Relaxed crystal structures

TlAs (C2/m), relaxed in r2SCAN+rVV10:
{"group": "C2/m", "cell": {"a": 12.487, "b": 3.609, "c": 5.054, "beta": 107.09}, "sites": [["Tl", "4i", 0.1004, 0, 0.3149], ["As", "4i", 0.316, 0, 0.1148]]}

RhAs (Pnma), relaxed in r2SCAN+rVV10:
{"group": "Pnma", "cell": {"a": 5.65, "b": 3.605, "c": 6.068}, "sites": [["Rh", "4c", 0.0003, 0.25, 0.1948], ["As", "4c", 0.1958, 0.25, 0.5861]]}

NiAs (P63/mmc), relaxed in r2SCAN+rVV10:
{"group": "P6_3/mmc", "cell": {"a": 3.591, "c": 4.994}, "sites": [["Ni", "2a", 0, 0, 0], ["As", "2c", "1/3", "2/3", 0.25]]}

RuAs (Pnma), relaxed in r2SCAN+rVV10:
{"group": "Pnma", "cell": {"a": 5.716, "b": 3.327, "c": 6.341}, "sites": [["Ru", "4c", -0.0032, 0.25, 0.2042], ["As", "4c", 0.1959, 0.25, 0.5692]]}

IrAs (Pnma), relaxed in r2SCAN+rVV10:
{"group": "Pnma", "cell": {"a": 5.624, "b": 3.755, "c": 5.999}, "sites": [["Ir", "4c", -0.0024, 0.25, 0.1982], ["As", "4c", 0.1918, 0.25, 0.5904]]}

IrAs (F-43m), relaxed in r2SCAN+rVV10:
{"group": "F-43m", "cell": {"a": 5.45}, "sites": [["Ir", "4a", 0, 0, 0], ["As", "4c", 0.25, 0.25, 0.25]]}

RhAs (F-43m), relaxed in r2SCAN+rVV10:
{"group": "F-43m", "cell": {"a": 5.434}, "sites": [["Rh", "4a", 0, 0, 0], ["As", "4c", 0.25, 0.25, 0.25]]}

CoAs (Pnma), relaxed in r2SCAN+rVV10:
{"group": "Pnma", "cell": {"a": 5.206, "b": 3.444, "c": 5.832}, "sites": [["Co", "4c", -0.0007, 0.25, 0.2045], ["As", "4c", 0.2026, 0.25, 0.5858]]}
